Relaxed structures: amorphous Hf75Ta15Al10 oxide

A learned potential made each cell by melting and quenching, and DFT then relaxed it at 0 K.

A cell of the glass, with its volume free (Al3Hf25O67Ta5), relaxed in r2SCAN+rVV10:
100
Lattice="10.7256 0 0 0 10.7256 0 0 0 10.7256" pbc="T T T"
Hf 10.342 3.59 0.1
Ta 9.094 6.523 0.192
O 10.614 1.667 0.326
O 6.278 5.261 0.302
Hf 6.352 3.206 0.536
O 10.678 7.379 0.516
O 2.213 9.674 0.542
O 7.71 10.268 0.579
Hf 9.735 0.07 0.838
O 5.321 9.064 0.784
O 7.513 7.315 1.048
Hf 2.019 7.663 0.981
O 3.537 6.241 1.068
Hf 2.832 4.319 1.185
O 9.249 5.051 1.436
Ta 5.808 0.032 1.518
O 0.776 3.985 1.759
O 6.634 1.934 2.036
O 4.798 4.157 1.982
O 3.998 0.287 2.142
Hf 5.698 6.349 2.072
O 0.362 10.19 2.182
Al 2.2 10.382 2.165
O 1.184 6.557 2.567
O 9.051 0.886 2.677
O 2.479 8.686 2.789
Hf 10.509 5.252 3.087
O 2.759 3.787 3.172
O 6.379 10.437 3.228
O 2.101 1.01 3.42
O 6.47 5.011 3.352
O 6.256 7.812 3.403
Hf 7.419 1.41 3.82
O 4.257 6.221 3.822
Al 3.876 0.714 3.924
O 9.835 8.532 3.861
O 4.838 2.224 4.041
Ta 4.56 4.285 3.957
O 8.721 6.086 3.996
Hf 10.198 10.609 4.046
Hf 1.17 7.871 4.213
O 8.174 3.226 4.263
O 0.189 3.913 4.46
Hf 7.993 8.121 4.639
Hf 1.749 2.676 4.672
O 4.048 9.888 4.812
O 0.346 6.267 4.979
Hf 4.792 7.955 4.978
O 8.363 10.471 4.972
Ta 7.67 4.852 5.051
O 0.992 9.717 5.057
O 0.01 1.431 5.258
O 3.359 3.846 5.49
O 6.451 1.347 5.62
O 5.864 4.081 5.622
O 6.781 6.595 5.552
O 2.677 7.886 5.643
O 3.137 1.277 5.703
O 6.426 9.033 5.899
Al 0.123 4.9 6.089
Hf 4.808 2.401 6.242
Hf 2.491 10.114 6.276
O 9.072 4.661 6.505
O 1.015 3.269 6.632
O 8.683 7.933 6.62
Hf 7.335 0.106 6.895
O 4.72 7.22 6.891
Hf 10.413 1.632 7.252
O 1.195 5.72 7.37
Hf 6.705 7.506 7.441
O 9.351 10.551 7.379
O 8.305 2.042 7.462
O 0.919 8.524 7.643
O 1.288 0.459 7.689
Hf 2.71 7.251 7.716
O 5.381 1.013 7.795
O 3.612 2.942 7.903
O 3.306 9.326 7.909
O 6.987 5.475 8.013
Hf 9.776 8.787 8.118
Hf 1.952 4.106 8.277
O 7.014 9.456 8.408
Hf 8.236 3.809 8.467
O 3.461 5.504 8.54
O 10.427 3.104 8.715
O 6.191 3.363 9.04
Hf 5.342 5.288 9.229
Ta 4.441 1.807 9.265
O 5.719 7.289 9.319
Hf 1.829 9.846 9.308
O 8.535 7.692 9.39
O 9.429 5.221 9.579
O 2.997 0.811 9.695
O 2.254 7.749 9.673
O 10.481 9.825 9.835
O 1.57 4.229 10.22
Hf 6.863 8.671 10.3
O 8.244 3.121 10.499
O 4.182 3.464 10.467
O 5.688 1.257 10.633

A cell of the glass, with its volume free (Al3Hf25O67Ta5), relaxed in r2SCAN+rVV10:
100
Lattice="10.5991 0 0 0 10.5991 0 0 0 10.5991" pbc="T T T"
O 1.108 10.43 0.116
O 7.855 0.876 0.209
Hf 4.115 3.211 0.179
Hf 9.418 7.831 0.154
O 5.462 1.698 0.415
O 7.885 6.482 0.636
O 5.882 4.187 0.793
Al 6.518 7.56 0.901
Ta 9.83 0.504 0.959
O 8.366 3.569 1
O 4.27 9.848 0.957
O 0.776 4.189 1.175
O 2.06 7.944 1.268
O 3.317 4.622 1.359
O 7.277 9.07 1.399
O 10.373 6.58 1.456
O 5.055 6.981 1.545
Hf 6.908 2.3 1.74
Hf 1.758 5.97 1.657
O 10.086 9.261 1.725
O 3.195 1.856 1.752
Hf 9.28 4.961 2.134
Al 3.76 8.273 2.111
O 0.535 1.272 2.284
Al 1.084 8.906 2.481
O 8.611 1.012 2.565
Hf 1.69 3.08 2.616
Hf 5.129 5.179 2.573
O 6.107 0.602 2.663
Hf 4.08 0.408 2.943
O 7.271 5.264 2.892
O 2.566 9.727 2.918
O 3.187 6.734 3.01
O 5.836 3.133 3.244
O 10.09 3.401 3.161
O 4.931 8.997 3.36
O 1.328 5.145 3.519
Hf 7.35 9.8 3.458
O 3.62 4.166 3.794
O 7.317 7.877 4.04
Hf 10.069 1.407 4.123
O 9.422 5.724 4.061
O 0.539 8.367 4.092
O 5.342 6.137 4.387
O 3.664 1.558 4.496
O 9.039 10.172 4.617
O 1.245 2.662 4.657
Hf 2.884 5.857 4.789
Hf 7.552 5.934 4.806
Hf 10.543 4.373 5.043
Hf 4.933 3.255 5.122
Hf 5.445 8.125 5.154
O 0.798 0.293 5.335
O 9.179 2.734 5.282
O 6.249 10.034 5.291
O 3.463 7.664 5.579
Ta 10.363 9.107 5.639
O 6.719 4.15 5.663
Hf 2.364 1.324 6.161
O 3.956 4.761 6.215
O 1.329 5.526 6.183
O 6.84 7.078 6.41
O 9.71 7.553 6.416
O 3.552 10.284 6.522
O 9.173 5.002 6.552
O 4.725 2.038 6.692
O 7.41 1.323 6.935
Hf 8.051 3.247 6.905
O 1.305 8.76 6.952
Hf 5.619 0.278 7.134
O 2.105 3.064 7.201
O 5.188 8.652 7.336
Ta 3.168 8.526 7.372
O 9.74 10.183 7.459
O 9.785 2.427 7.743
Ta 2.883 4.844 7.814
Hf 10.227 6.198 7.954
O 1.533 0.793 8.127
O 3.137 6.712 8.069
Ta 6.697 7.562 8.285
Hf 8.596 0.856 8.627
O 7.018 10.11 8.609
O 1.128 4.798 8.726
Hf 0.832 2.689 8.844
O 6.364 5.835 8.812
O 8.479 7.611 8.785
Hf 0.598 9.631 8.803
O 7.461 2.997 8.868
O 4.676 0.313 9.044
O 4.081 4.208 9.057
O 2.685 9.186 9.103
O 9.24 5.198 9.32
O 0.301 7.615 9.372
O 2.517 2.255 9.975
Hf 7.483 4.601 10.003
O 5.933 8.254 9.969
O 9.429 9.806 9.972
O 10.121 1.714 10.102
Hf 3.01 0.27 10.254
Hf 6.127 10.326 10.472

A cell of the glass, with its volume free (Al3Hf24O65Ta5), relaxed in r2SCAN+rVV10:
97
Lattice="10.5118 0 0 0 10.5118 0 0 0 10.5118" pbc="T T T"
Hf 6.49 0.365 0.095
O 0.149 3.472 0.436
O 5.646 9.08 0.358
Al 6.205 5.279 0.497
O 8.43 0.144 0.611
O 2.397 2.019 0.825
Hf 9.27 4.925 1.139
O 10.467 6.592 1.215
O 4.795 6.192 1.437
O 5.106 3.686 1.529
O 2.433 5.028 1.525
O 8.356 3.065 1.654
O 10.412 9.363 1.684
O 6.268 1.295 1.863
Hf 4.508 8.237 1.871
O 3.714 10.056 1.921
Hf 4.148 1.623 1.978
O 7.363 5.358 1.984
O 2.478 7.827 2.111
Ta 1.214 2.92 2.248
O 10.347 1.611 2.331
O 7.318 8.009 2.319
O 0.074 4.548 2.706
Al 4.057 4.764 2.688
Hf 1.717 9.659 2.737
Hf 6.696 3.241 2.76
Hf 1.248 6.277 2.847
O 3.114 3.205 3.059
Hf 8.818 9.05 3.073
O 2.362 1.007 3.169
Hf 6.728 6.585 3.642
O 10.127 7.465 3.601
O 5.601 4.866 3.752
O 3.019 5.741 3.81
O 5.067 7.948 3.817
O 5.148 2.045 3.867
O 7.987 0.127 4.019
O 0.024 10.029 4.111
O 0.95 2.756 4.231
Hf 9.791 1.445 4.378
O 7.83 2.581 4.372
O 8.185 5.301 4.63
O 2.359 9 4.55
Hf 2.848 1.955 4.928
O 7.991 7.823 4.862
O 0.919 6.012 4.978
Hf 6.279 1 5.15
Ta 9.594 6.523 5.328
O 4.155 0.388 5.468
O 3.486 3.7 5.697
Ta 2.799 5.42 5.74
Hf 4.168 8.763 5.682
O 1.29 0.888 5.949
O 6.238 9.589 5.866
Hf 0.801 9.402 5.981
O 9.727 2.595 6.099
Hf 8.126 3.744 6.084
O 4.123 6.659 6.165
O 9.266 0.054 6.461
O 9.834 8.011 6.488
O 6.732 2.251 6.683
Hf 7.903 9.06 6.799
O 9.317 5.392 6.909
O 2.27 8.281 6.867
O 1.615 4.967 7.136
O 6.963 4.659 7.508
Hf 10.478 1.335 7.623
O 7.077 7.379 7.558
O 4.406 8.972 7.747
O 0.711 9.804 8.02
O 1.614 2.319 8.144
O 4.372 2.443 8.094
O 9.579 2.98 8.578
Hf 6.099 3.243 8.609
Hf 8.085 5.957 8.664
Ta 2.535 8.864 8.689
O 7.088 9.731 8.669
Hf 0.818 4.232 8.756
Hf 5.791 8.186 9.019
O 2.883 0.083 9.184
Ta 3.107 2.003 9.402
O 1.652 6.141 9.367
O 9.325 7.868 9.362
O 7.272 1.879 9.495
O 2.638 3.888 9.634
O 5.066 4.76 9.636
O 9.812 5.451 9.626
O 10.422 0.898 9.692
O 3.789 7.632 9.786
O 6.75 6.719 10.038
Al 0.264 6.96 10.029
O 7.607 4.401 10.093
O 1.256 8.512 10.149
Hf 9.972 9.571 10.226
Hf 3.342 5.63 10.337
O 4.722 1.468 10.434
Hf 9.061 2.155 10.484

A cell of the glass, with its volume free (Al3Hf25O67Ta5), relaxed in r2SCAN+rVV10:
100
Lattice="10.6596 0 0 0 10.6596 0 0 0 10.6596" pbc="T T T"
Hf 6.171 2.6 0.363
O 1.867 7.355 0.372
Hf 9.093 0.27 0.638
Al 9.191 7.91 0.626
O 7.89 6.652 0.748
O 10.386 9.316 0.66
O 2.159 4.509 0.85
O 7.474 1.348 0.949
O 2.646 9.964 0.979
Hf 0.489 3.348 1.09
O 4.455 2.005 1.234
O 5.036 7.256 1.332
Hf 3.216 6.09 1.394
O 4.751 4.654 1.471
O 10.588 1.431 1.793
Hf 1.227 8.692 1.785
O 5.029 9.722 1.789
Hf 6.638 5.609 1.944
Hf 3.661 0.419 2.339
O 10.65 4.843 2.288
O 10.131 7.482 2.284
O 6.554 3.445 2.388
Ta 4.415 3.332 2.836
O 2.769 7.627 2.789
O 8.823 10.277 2.824
O 2.723 2.269 3.129
O 8.235 5.534 3.173
Hf 4.815 8.191 3.243
O 3.217 4.759 3.485
O 1.065 9.951 3.451
Ta 10 6.036 3.595
O 5.638 6.31 3.615
Ta 10.284 0.659 3.695
O 5.125 1.382 3.652
O 8.996 2.278 3.811
O 3.658 9.892 4.03
Hf 6.983 2.326 4.141
O 6.259 9.127 4.21
Al 8.029 9.606 4.377
O 5.228 3.703 4.563
O 0.57 4.533 4.601
O 0.767 7.116 4.742
O 0.577 1.927 4.832
Hf 2.13 3.261 4.869
O 8.511 7.956 4.905
O 7.197 0.52 4.984
Hf 2.059 8.69 5.111
Hf 4.533 5.541 5.235
O 3.962 7.585 5.154
O 9.498 10.432 5.219
Hf 5.252 10.531 5.382
Hf 9.665 3.354 5.524
O 9.374 5.492 5.597
O 7.615 3.383 5.688
O 2.802 4.912 5.993
O 3.061 2.28 6.34
O 0.98 9.879 6.252
Hf 0.959 5.76 6.466
O 3.515 9.85 6.515
O 5.567 1.469 6.621
Hf 8.55 7.067 6.681
O 9.25 1.868 6.924
O 0.381 3.819 7.004
O 2.177 7.536 7.001
O 5.917 9.231 6.999
O 4.99 6.279 7.057
Hf 9.857 10.527 7.299
O 5.728 3.909 7.432
Hf 4.223 8.1 7.423
Hf 7.283 2.427 7.531
O 10.333 6.949 7.498
O 8.58 8.856 7.643
O 0.768 1.198 7.833
Ta 4.27 2.383 7.796
Hf 2.122 10.445 7.951
O 7.621 0.416 8.143
O 7.475 6.202 8.252
O 8.535 3.778 8.427
O 1.501 5.579 8.612
Hf 10.386 2.737 8.681
O 0.463 9.423 8.653
O 3.469 1.042 8.789
Ta 6.965 9.456 8.76
O 3.854 3.876 8.945
Hf 5.421 5.417 8.852
O 3.049 8.81 9.044
O 5.97 2.168 9.142
Hf 1.055 7.529 9.057
O 5.515 7.773 9.142
O 9.62 1.115 9.633
Al 2.426 4.545 9.698
Hf 8.567 5.4 9.787
O 5.568 10.2 9.827
O 1.336 3.047 9.851
O 3.788 5.983 10.029
O 9.974 6.892 10.038
O 8.074 9.206 10.431
O 6.689 4.629 10.455
O 9.681 3.869 10.58
Hf 4.418 8.848 10.647

A cell of the glass, with its volume free (Al4Hf24O64Ta4), relaxed in r2SCAN+rVV10:
96
Lattice="10.4879 0 0 0 10.4879 0 0 0 10.4879" pbc="T T T"
O 0.783 3.601 0.303
O 0.518 0.863 0.621
O 10.371 5.974 0.639
O 5.996 5.457 0.688
Hf 9.207 7.577 0.744
O 3.663 4.19 0.85
O 7.82 1.582 0.988
Hf 5.092 2.68 1.001
O 8.959 9.627 0.968
Ta 7.018 10.213 1.033
O 5.292 0.63 1.098
Hf 2.006 2.213 1.129
O 4.079 7.136 1.358
Hf 3.885 9.275 1.414
O 6.065 8.606 1.511
O 2.543 0.34 1.936
O 1.964 8.529 1.975
Hf 0.079 4.609 2.163
O 7.969 6.799 2.183
Hf 0.484 10.057 2.219
Hf 5.851 6.679 2.322
O 8.865 3.78 2.465
O 6.181 3.115 2.626
O 2.061 5.434 2.629
O 3.653 2.372 2.67
O 10.131 8.22 2.818
O 1.19 3.041 2.898
Hf 7.963 2.121 2.992
O 7.199 0.115 3.051
O 9.757 1.209 3.238
O 4.519 9.635 3.328
O 4.845 5.198 3.383
Hf 1.577 7.177 3.435
Hf 3.091 4.065 3.716
O 10.328 5.908 3.776
O 1.22 0.094 4.007
Hf 3.253 0.622 3.998
Hf 8.737 7.281 4.064
Al 6.003 4 4.177
O 3.349 7.481 4.231
O 6.512 7.656 4.174
Hf 6.245 9.761 4.628
Ta 0.407 1.875 4.711
O 5.057 0.958 4.914
O 7.295 2.781 4.877
O 7.05 5.304 4.859
O 2.28 2.228 5.013
O 8.53 9.015 5.034
O 10.115 3.618 5.255
O 4.757 3.61 5.416
O 2.28 4.817 5.38
O 1.228 7.339 5.574
O 2.85 9.968 5.735
O 9.115 6.407 5.947
O 10.002 0.966 6.05
Ta 3.049 8.176 6.024
Hf 6.008 6.766 6.051
O 5.009 8.616 6.12
O 7.169 0.351 6.181
Hf 8.181 4.154 6.222
Hf 0.542 5.417 6.211
Al 8.806 10.209 6.325
Hf 5.734 1.839 6.583
O 4.203 6.231 6.566
Hf 3.53 4.322 7.074
O 6.979 8.15 7.294
O 7.182 5.707 7.433
O 3.893 2.381 7.51
O 6.986 3.187 7.477
O 9.655 4.483 7.571
O 5.088 0.263 7.795
O 1.67 4.522 7.838
Hf 8.756 7.348 7.756
O 9.375 9.295 7.76
O 2.617 8.239 7.898
O 0.237 6.668 8.155
O 1.388 0.502 8.433
Hf 5.513 8.909 8.549
Hf 3.311 0.774 8.652
O 4.619 4.724 8.819
O 8.953 1.405 8.979
Al 1.459 7.635 9.034
Hf 10.245 0.012 9.343
Hf 0.129 4.81 9.329
Hf 6.76 5.001 9.326
O 5.193 7.078 9.327
O 8.199 6.847 9.64
O 6.906 9.718 9.688
Al 8.051 2.484 9.949
O 8.623 4.16 9.852
O 2.227 6.277 9.861
O 3.891 9.596 9.859
O 6.344 3.032 9.964
O 0.319 8.544 10.052
O 3.431 1.92 10.252
Ta 3.979 5.833 10.359

A cell of the glass, with its volume free (Al3Hf24O65Ta5), relaxed in r2SCAN+rVV10:
97
Lattice="10.6837 0 0 0 10.6837 0 0 0 10.6837" pbc="T T T"
O 2.992 8.833 0.045
O 0.646 5.653 0.154
O 3.664 0.67 0.277
O 9.487 3.156 0.34
O 0.988 10.624 0.276
Hf 2.193 4.152 0.377
O 6.182 5.322 0.404
O 4.074 3.44 0.861
O 9.013 0.563 0.981
Ta 5.028 1.75 1.085
O 3.169 5.823 1.12
Hf 7.252 7.122 1.122
Hf 0.228 1.728 1.195
O 5.179 7.42 1.231
O 8.991 8.67 1.224
O 8.933 5.928 1.302
Hf 10.518 7.119 1.743
Hf 2.489 9.787 1.688
O 1.129 3.458 1.918
Hf 4.87 5.147 2.074
O 6.132 0.495 2.215
O 6.155 3.25 2.211
O 6.993 8.636 2.536
Hf 8.1 10.31 2.529
O 1.468 0.59 2.589
O 1.422 8.236 2.618
O 3.981 1.572 2.821
O 6.613 6.074 2.907
O 4.05 9.55 2.872
O 0.85 5.745 3.032
O 10.18 2.022 3.129
O 8.651 4.17 3.283
Hf 5.32 8.022 3.478
Hf 0.066 3.881 3.625
O 3.984 4.117 3.596
O 3.763 6.727 3.553
O 9.332 7.192 3.577
Al 4.949 0.273 3.698
Ta 7.24 2.838 3.686
Al 2.034 6.889 3.721
O 9.768 9.97 3.723
O 8.017 1.194 3.843
Hf 0.52 0.731 4.408
Ta 3.523 2.548 4.466
O 1.61 2.67 4.549
Hf 8.027 5.796 4.564
O 5.734 1.935 4.677
O 5.742 9.701 4.713
Hf 10.068 8.464 5.047
O 3.646 0.569 5.109
O 6.218 6.998 5.119
O 7.117 3.985 5.31
O 9.909 4.739 5.295
O 1.179 7.128 5.332
O 0.991 9.7 5.531
O 10.324 1.442 6.03
O 8.976 6.929 6.067
O 4.186 3.083 6.169
O 3.755 8.264 6.286
O 8.871 9.456 6.363
Hf 4.773 10.154 6.524
Hf 0.186 5.794 6.621
O 4.128 5.54 6.735
Hf 6.209 2.612 6.759
O 1.684 4.517 6.842
Ta 5.194 7.016 6.766
Hf 1.863 8.788 7.218
O 6.233 8.745 7.31
Hf 9.529 0.404 7.445
O 5.561 0.948 7.435
O 6.95 6.174 7.364
O 0.062 7.74 7.641
O 7.983 1.789 7.702
Ta 3.258 3.969 7.698
Hf 8.065 7.98 7.684
O 3.246 10.117 7.964
O 2.798 2.223 8.234
O 5.403 3.75 8.237
O 0.733 10.227 8.296
O 10.377 5.501 8.573
O 2.285 7.331 8.708
O 5.069 6.902 8.866
O 8.575 9.503 8.908
O 7.989 4.033 9.14
Hf 6.375 5.289 9.115
Hf 2.266 0.65 9.344
O 3.092 4.922 9.349
Al 0.667 6.906 9.252
O 9.829 1.058 9.377
O 7.945 6.766 9.713
Hf 8.189 2.116 9.764
Hf 9.368 5.012 10.269
Hf 3.703 7.095 10.314
O 1.489 2.375 10.357
Hf 9.884 9.777 10.358
O 6.388 1.718 10.47
O 0.184 8.009 10.515
